Relaxed structures from a DFT study of Zr in place of Hf at the 180° domain wall on (100) in polar orthorhombic (Pca21) HfO2

They can include metastable forms and reference structures, such as a clean host or a free molecule. Learned potentials proposed many of the starting structures, and made any amorphous part.

The defect with the wall at one place (Hf63O128Zr), relaxed in r2SCAN+rVV10:
192
Lattice="5.0433 5.0175 0 -5.0433 5.0175 0 0.0001 -0.3324 41.897" pbc="T T T"
O -1.275 3.878 0.12
O 3.769 3.879 0.12
O -3.837 6.071 0.493
O 1.206 6.071 0.493
Hf -0.192 2.42 1.144
Hf -0.192 7.437 1.144
Hf -2.677 4.744 1.475
Hf 2.367 4.744 1.475
O -1.021 5.839 2.096
O 4.023 5.839 2.096
O 1.084 3.398 2.497
O 1.084 8.416 2.497
O -1.441 3.419 2.73
O -1.441 8.436 2.73
O -3.465 5.785 3.198
O 1.578 5.785 3.198
Hf -0.197 4.794 3.762
Hf 4.847 4.794 3.762
Hf 2.336 2.428 4.094
Hf 2.336 7.446 4.094
O -0.905 1.453 4.656
O -0.905 6.471 4.656
O 1.079 3.813 5.132
O 1.079 8.83 5.132
O -1.448 3.819 5.333
O 3.596 3.819 5.333
O -3.419 6.48 5.846
O 1.624 6.48 5.846
Hf -0.187 2.467 6.382
Hf -0.187 7.484 6.381
Hf -2.704 4.796 6.715
Hf 2.339 4.796 6.715
O -0.887 5.789 7.247
O 4.156 5.789 7.247
O 1.079 3.442 7.765
O 1.079 8.459 7.765
O -1.441 3.439 7.946
O -1.441 8.457 7.946
O -3.4 5.797 8.471
O 1.644 5.797 8.471
Hf -0.186 4.82 8.995
Hf 4.857 4.82 8.995
Hf 2.336 2.481 9.334
Hf 2.336 7.498 9.334
O -0.875 1.506 9.857
O -0.875 6.524 9.857
O -3.963 3.86 10.385
O 1.08 3.86 10.385
O -1.445 3.861 10.559
O 3.599 3.861 10.559
O -3.401 6.531 11.091
O 1.642 6.531 11.091
Hf -0.183 2.504 11.612
Hf -0.183 7.521 11.611
Hf -2.705 4.834 11.95
Hf 2.338 4.833 11.95
O -0.879 0.806 12.471
O -0.879 5.823 12.471
O 1.077 3.476 13.004
O 1.077 8.493 13.003
O -1.442 3.477 13.177
O -1.442 8.494 13.177
O -3.398 5.831 13.704
O 1.645 5.831 13.704
Hf -0.186 4.857 14.227
Hf 4.857 4.857 14.227
Hf 2.335 2.517 14.566
Hf 2.335 7.535 14.566
O -0.879 1.54 15.091
O -0.88 6.557 15.091
O -3.964 3.898 15.615
O 1.079 3.898 15.616
O -1.444 3.896 15.797
O 3.599 3.896 15.797
O 1.632 1.548 16.316
O 1.633 6.565 16.315
Hf -0.184 2.542 16.846
Hf -0.182 7.559 16.847
Hf -2.71 4.871 17.181
Hf 2.333 4.871 17.18
O -0.9 0.858 17.716
O -0.899 5.876 17.719
O 1.073 3.518 18.229
O 1.074 8.536 18.226
O -1.443 3.524 18.429
O 3.6 3.524 18.431
O -3.428 5.885 18.909
O 1.614 5.884 18.906
Hf -0.188 4.908 19.468
Hf 4.855 4.909 19.466
Hf 2.323 2.548 19.8
Hf 2.326 7.558 19.799
O -0.946 1.545 20.368
O -0.954 6.561 20.376
O -3.967 3.913 20.824
O 1.081 3.924 20.833
O -1.434 3.926 21.061
O 3.604 3.937 21.067
O 1.496 1.51 21.468
O 1.5 6.52 21.469
Hf -0.157 2.596 22.094
Hf -0.154 7.616 22.089
Zr -2.711 4.927 22.417
Hf 2.331 4.921 22.421
O -1.317 1.269 23.073
O -1.306 6.292 23.088
O 1.25 3.465 23.445
O 1.245 8.481 23.45
O -1.243 3.724 23.689
O 3.791 3.736 23.684
O -3.74 5.936 24.064
O 1.313 5.924 24.058
Hf -2.333 2.272 24.712
Hf -2.334 7.295 24.712
Hf 0.151 4.6 25.041
Hf 0.15 9.617 25.041
O -1.507 5.693 25.663
O 3.539 5.695 25.664
O 1.433 3.256 26.064
O 1.434 8.272 26.063
O -1.085 3.275 26.299
O -1.085 8.293 26.298
O -4.105 5.64 26.767
O 0.939 5.642 26.764
Hf -2.33 4.649 27.33
Hf 2.713 4.649 27.33
Hf 0.181 2.284 27.662
Hf 0.181 7.301 27.662
O -1.62 6.325 28.224
O 3.423 6.325 28.224
O -3.605 3.667 28.699
O 1.438 3.668 28.698
O -1.079 3.673 28.903
O -1.079 8.691 28.902
O 0.894 1.317 29.413
O 0.894 6.334 29.412
Hf -2.34 2.322 29.95
Hf -2.34 7.339 29.95
Hf -4.866 4.652 30.283
Hf 0.177 4.652 30.283
O -1.636 5.647 30.817
O 3.407 5.647 30.817
O 1.438 3.298 31.331
O 1.437 8.316 31.331
O -1.086 3.297 31.518
O -1.086 8.314 31.518
O 0.877 0.637 32.036
O 0.877 5.654 32.036
Hf -2.341 4.677 32.565
Hf 2.702 4.677 32.565
Hf 0.181 2.335 32.902
Hf 0.18 7.352 32.902
O -1.645 6.374 33.431
O 3.399 6.374 33.431
O -3.608 3.715 33.949
O 1.435 3.715 33.949
O -1.084 3.713 34.136
O 3.959 3.713 34.136
O 0.885 1.364 34.651
O 0.885 6.382 34.651
Hf -2.345 2.36 35.184
Hf -2.345 7.377 35.184
Hf -4.862 4.689 35.517
Hf 0.181 4.689 35.517
O -1.628 5.694 36.055
O 3.415 5.694 36.055
O -3.602 3.338 36.565
O 1.442 3.338 36.565
O -1.085 3.344 36.769
O -1.084 8.361 36.769
O 0.901 0.686 37.243
O 0.901 5.704 37.243
Hf -2.341 4.728 37.805
Hf 2.702 4.728 37.805
Hf 0.191 2.362 38.137
Hf 0.191 7.38 38.137
O -1.583 1.37 38.702
O -1.583 6.388 38.702
O -3.608 3.736 39.169
O 1.435 3.737 39.169
O -1.089 3.757 39.403
O 3.954 3.757 39.403
O 1.016 1.316 39.803
O 1.016 6.334 39.803
Hf -2.372 2.412 40.425
Hf 2.671 2.412 40.425
Hf -4.856 4.736 40.755
Hf 0.187 4.736 40.755
O -1.211 1.085 41.407
O -1.211 6.102 41.407
O 1.269 3.277 41.78
O 1.269 8.295 41.78

The defect with the wall at one place (Hf63O128Zr), relaxed in r2SCAN+rVV10:
192
Lattice="5.0433 5.0175 0 -5.0433 5.0175 0 0.0001 -0.3324 41.897" pbc="T T T"
O -1.273 3.876 0.117
O 3.77 3.876 0.117
O -3.834 6.061 0.504
O 1.209 6.061 0.504
Hf -0.209 2.392 1.141
Hf -0.209 7.409 1.141
Hf -2.689 4.706 1.479
Hf 2.354 4.706 1.479
O -1.023 5.795 2.096
O 4.02 5.795 2.096
O 1.078 3.34 2.498
O 1.078 8.357 2.498
O -1.453 3.366 2.726
O -1.453 8.383 2.726
O -3.474 5.716 3.206
O 1.569 5.716 3.206
Hf -0.201 4.718 3.762
Hf -0.201 9.736 3.762
Hf 2.331 2.356 4.095
Hf 2.331 7.373 4.095
O -0.916 1.368 4.655
O -0.916 6.386 4.655
O 1.068 3.719 5.134
O 1.068 8.737 5.134
O -1.452 3.725 5.333
O 3.591 3.725 5.333
O -3.42 6.38 5.846
O 1.623 6.38 5.846
Hf -0.197 2.352 6.382
Hf -0.197 7.37 6.382
Hf -2.714 4.687 6.715
Hf 2.329 4.687 6.715
O -0.888 5.665 7.247
O 4.155 5.665 7.247
O 1.075 3.311 7.765
O 1.075 8.329 7.765
O -1.451 3.308 7.944
O -1.451 8.325 7.944
O -3.41 5.658 8.473
O 1.633 5.658 8.473
Hf -0.19 4.667 8.995
Hf -0.19 9.685 8.995
Hf 2.333 2.335 9.334
Hf 2.333 7.353 9.334
O -0.885 1.347 9.856
O -0.885 6.364 9.855
O 1.071 3.693 10.387
O 1.071 8.71 10.387
O -1.448 3.694 10.559
O 3.596 3.694 10.559
O -3.4 6.356 11.091
O 1.643 6.356 11.091
Hf -0.191 2.314 11.611
Hf -0.191 7.331 11.611
Hf -2.712 4.651 11.95
Hf 2.331 4.65 11.95
O -0.878 5.624 12.47
O 4.166 5.624 12.47
O 1.075 3.27 13.003
O 1.075 8.288 13.003
O -1.45 3.27 13.172
O -1.45 8.288 13.173
O -3.404 5.616 13.708
O 1.639 5.617 13.708
Hf -0.188 4.628 14.226
Hf -0.188 9.646 14.227
Hf 2.334 2.298 14.566
Hf 2.334 7.316 14.565
O -0.883 1.309 15.085
O -0.883 6.326 15.085
O 1.072 3.656 15.62
O 1.072 8.674 15.619
O -1.446 3.655 15.791
O 3.597 3.655 15.791
O -3.401 6.319 16.321
O 1.642 6.318 16.32
Hf -0.191 2.275 16.842
Hf -0.189 7.292 16.842
Hf -2.712 4.615 17.182
Hf 2.33 4.614 17.181
O -0.882 5.592 17.707
O 4.16 5.591 17.705
O 1.076 3.232 18.232
O 1.077 8.251 18.229
O -1.447 3.235 18.41
O -1.447 8.252 18.411
O -3.413 5.583 18.934
O 1.629 5.582 18.931
Hf -0.187 4.589 19.462
Hf -0.187 9.607 19.461
Hf 2.33 2.264 19.795
Hf 2.333 7.274 19.795
O -0.901 1.252 20.334
O -0.908 6.268 20.339
O 1.071 3.617 20.846
O 1.065 8.622 20.837
O -1.442 3.597 21.041
O 3.596 3.605 21.045
O -3.435 6.276 21.524
O 1.616 6.266 21.526
Hf -0.192 2.224 22.088
Hf -0.187 7.242 22.083
Zr -2.722 4.594 22.415
Hf 2.324 4.588 22.418
O -0.93 5.58 22.989
O 4.103 5.574 22.98
O 1.081 3.213 23.45
O 1.078 8.224 23.458
O -1.431 3.185 23.691
O -1.44 8.208 23.684
O -3.551 5.64 24.094
O 1.51 5.629 24.09
Hf -0.151 4.536 24.71
Hf -0.157 9.552 24.709
Hf 2.33 2.215 25.041
Hf 2.332 7.231 25.041
O -1.315 5.863 25.689
O 3.731 5.864 25.693
O -3.795 3.674 26.065
O 1.249 3.673 26.065
O -1.25 3.403 26.304
O -1.25 8.42 26.302
O 1.316 1.214 26.68
O 1.313 6.229 26.676
Hf -2.331 4.863 27.327
Hf 2.712 4.862 27.327
Hf 0.152 2.538 27.658
Hf 0.154 7.556 27.658
O -1.502 1.441 28.28
O -1.499 6.459 28.28
O -3.607 3.883 28.679
O 1.436 3.883 28.679
O -1.083 3.861 28.916
O 3.961 3.862 28.915
O 0.943 1.496 29.381
O 0.944 6.513 29.38
Hf -2.326 2.487 29.947
Hf 2.717 2.487 29.946
Hf -4.858 4.853 30.277
Hf 0.185 4.853 30.277
O -1.614 5.831 30.841
O 3.429 5.831 30.841
O -3.601 3.47 31.313
O 1.442 3.47 31.313
O -1.075 3.465 31.521
O -1.075 8.482 31.521
O 0.901 0.803 32.026
O 0.902 5.821 32.025
Hf -2.336 4.816 32.566
Hf 2.708 4.816 32.566
Hf 0.182 2.483 32.898
Hf 0.182 7.5 32.898
O -1.626 1.486 33.436
O -1.626 6.503 33.437
O -3.601 3.837 33.944
O 1.442 3.837 33.944
O -1.083 3.837 34.139
O 3.96 3.837 34.139
O 0.891 1.479 34.646
O 0.891 6.496 34.645
Hf -2.335 2.46 35.185
Hf 2.708 2.461 35.185
Hf -4.853 4.799 35.515
Hf 0.19 4.799 35.515
O -1.624 5.79 36.058
O 3.419 5.79 36.058
O -3.598 3.427 36.562
O 1.445 3.427 36.562
O -1.075 3.431 36.768
O -1.075 8.449 36.767
O 0.913 0.767 37.242
O 0.913 5.784 37.242
Hf -2.338 4.794 37.805
Hf 2.706 4.794 37.805
Hf 0.194 2.431 38.136
Hf 0.194 7.449 38.136
O -1.574 1.432 38.695
O -1.574 6.45 38.695
O -3.596 3.782 39.172
O 1.447 3.782 39.172
O -1.084 3.81 39.402
O 3.959 3.81 39.402
O 1.019 1.353 39.803
O 1.018 6.371 39.803
Hf -2.361 2.443 40.42
Hf 2.683 2.443 40.42
Hf -4.84 4.758 40.758
Hf 0.203 4.758 40.758
O -1.214 1.089 41.395
O -1.215 6.106 41.395
O 1.267 3.273 41.782
O 1.267 8.291 41.782

The defect with the wall at one place (Hf63O128Zr), relaxed in r2SCAN+rVV10:
192
Lattice="5.0433 5.0175 0 -5.0433 5.0175 0 0.0001 -0.3324 41.897" pbc="T T T"
O -1.277 3.882 0.12
O 3.766 3.882 0.12
O -3.838 6.077 0.491
O 1.205 6.077 0.491
Hf -0.194 2.425 1.144
Hf -0.194 7.442 1.144
Hf -2.678 4.749 1.474
Hf 2.365 4.749 1.474
O -1.022 5.844 2.096
O 4.021 5.844 2.096
O 1.082 3.404 2.496
O 1.082 8.422 2.496
O -1.442 3.424 2.73
O -1.442 8.442 2.73
O -3.467 5.791 3.197
O 1.576 5.791 3.197
Hf -0.198 4.799 3.762
Hf 4.845 4.799 3.762
Hf 2.334 2.434 4.094
Hf 2.334 7.451 4.094
O -0.907 1.459 4.655
O -0.907 6.476 4.655
O 1.077 3.818 5.131
O 1.077 8.835 5.131
O -1.449 3.824 5.333
O 3.594 3.825 5.333
O -3.42 6.486 5.845
O 1.623 6.486 5.845
Hf -0.189 2.472 6.381
Hf -0.189 7.489 6.381
Hf -2.705 4.801 6.715
Hf 2.338 4.801 6.715
O -0.889 5.794 7.246
O 4.154 5.794 7.246
O 1.077 3.447 7.765
O 1.077 8.465 7.765
O -1.443 3.444 7.945
O -1.443 8.462 7.945
O -3.401 5.803 8.471
O 1.642 5.802 8.471
Hf -0.188 4.826 8.995
Hf 4.855 4.826 8.995
Hf 2.335 2.487 9.334
Hf 2.335 7.504 9.334
O -0.876 1.513 9.857
O -0.876 6.53 9.856
O -3.965 3.866 10.386
O 1.078 3.866 10.386
O -1.447 3.868 10.557
O 3.596 3.868 10.557
O -3.401 6.538 11.092
O 1.642 6.538 11.092
Hf -0.185 2.509 11.611
Hf -0.185 7.527 11.611
Hf -2.706 4.839 11.95
Hf 2.337 4.839 11.95
O -0.878 0.809 12.469
O -0.878 5.827 12.469
O 1.075 3.481 13.005
O 1.074 8.499 13.005
O -1.444 3.481 13.173
O 3.599 3.481 13.173
O -3.395 5.835 13.708
O 1.648 5.835 13.707
Hf -0.188 4.862 14.226
Hf 4.856 4.862 14.226
Hf 2.334 2.524 14.566
Hf 2.334 7.542 14.566
O -0.874 1.551 15.085
O -0.874 6.568 15.085
O -3.966 3.905 15.619
O 1.077 3.905 15.62
O -1.448 3.905 15.787
O 3.596 3.905 15.787
O 1.643 1.559 16.324
O 1.643 6.576 16.323
Hf -0.186 2.547 16.842
Hf -0.185 7.564 16.842
Hf -2.707 4.877 17.182
Hf 2.336 4.876 17.18
O -0.881 0.848 17.7
O -0.88 5.866 17.701
O 1.074 3.518 18.236
O 1.075 8.536 18.233
O -1.444 3.519 18.406
O 3.599 3.519 18.407
O -3.398 5.873 18.939
O 1.644 5.872 18.936
Hf -0.189 4.899 19.458
Hf 4.854 4.899 19.457
Hf -2.709 2.557 19.797
Hf 2.332 2.565 19.797
O -0.879 1.58 20.323
O -0.887 6.595 20.328
O -3.971 3.933 20.84
O 1.077 3.947 20.849
O -1.442 3.93 21.023
O 3.596 3.938 21.028
O 1.627 1.604 21.549
O 1.635 6.611 21.55
Hf -0.187 2.587 22.083
Hf -0.183 7.603 22.079
Zr -2.714 4.92 22.41
Hf 2.333 4.914 22.415
O -0.893 0.897 22.949
O -0.883 5.919 22.957
O 1.074 3.562 23.464
O 1.07 8.573 23.471
O -1.438 3.563 23.672
O 3.599 3.567 23.664
O 1.625 5.924 24.146
O -3.433 5.932 24.15
Hf -0.183 4.952 24.706
Hf 4.853 4.951 24.706
Hf -2.718 2.588 25.039
Hf 2.325 2.589 25.039
O -0.944 1.593 25.605
O -0.944 6.613 25.602
O -3.963 3.964 26.07
O 1.081 3.962 26.07
O -1.438 3.982 26.305
O 3.604 3.982 26.304
O 1.503 1.545 26.707
O 1.5 6.56 26.704
Hf -0.155 2.637 27.326
Hf -0.156 7.655 27.326
Hf -2.714 4.962 27.656
Hf 2.329 4.963 27.657
O -1.316 1.31 28.309
O -1.315 6.327 28.309
O 1.245 3.505 28.68
O 1.245 8.522 28.68
O -1.254 3.772 28.92
O 3.789 3.772 28.919
O -3.733 5.965 29.291
O 1.31 5.965 29.291
Hf -2.337 2.314 29.943
Hf -2.337 7.332 29.943
Hf -4.895 4.64 30.272
Hf 0.148 4.639 30.273
O -1.505 5.738 30.898
O 3.539 5.738 30.898
O 1.43 3.294 31.292
O 1.43 8.312 31.292
O -1.089 3.317 31.534
O -1.089 8.335 31.533
O -4.102 5.683 31.992
O 0.941 5.683 31.992
Hf -2.333 4.691 32.563
Hf 2.71 4.69 32.562
Hf 0.179 2.321 32.892
Hf 0.179 7.339 32.892
O -1.615 1.342 33.461
O -1.615 6.359 33.461
O -3.609 3.706 33.925
O 1.434 3.706 33.925
O -1.084 3.709 34.143
O 3.959 3.709 34.143
O 0.904 1.351 34.633
O 0.904 6.369 34.633
Hf -2.343 2.362 35.186
Hf -2.343 7.38 35.186
Hf -4.865 4.692 35.511
Hf 0.178 4.692 35.511
O -1.618 5.703 36.064
O 3.425 5.703 36.064
O -3.606 3.345 36.554
O 1.437 3.345 36.554
O -1.088 3.349 36.773
O -1.088 8.366 36.773
O 0.906 0.695 37.236
O 0.906 5.713 37.236
Hf -2.342 4.733 37.805
Hf 2.701 4.733 37.805
Hf 0.188 2.364 38.134
Hf 0.188 7.382 38.134
O -1.581 1.371 38.706
O -1.581 6.389 38.706
O -3.611 3.737 39.164
O 1.432 3.737 39.164
O -1.092 3.76 39.405
O 3.951 3.76 39.405
O 1.016 1.317 39.8
O 1.016 6.335 39.8
Hf -2.374 2.415 40.425
Hf 2.669 2.415 40.425
Hf -4.859 4.74 40.754
Hf 0.184 4.74 40.754
O -1.212 1.089 41.407
O -1.212 6.107 41.407
O 1.267 3.283 41.778
O 1.267 8.3 41.778
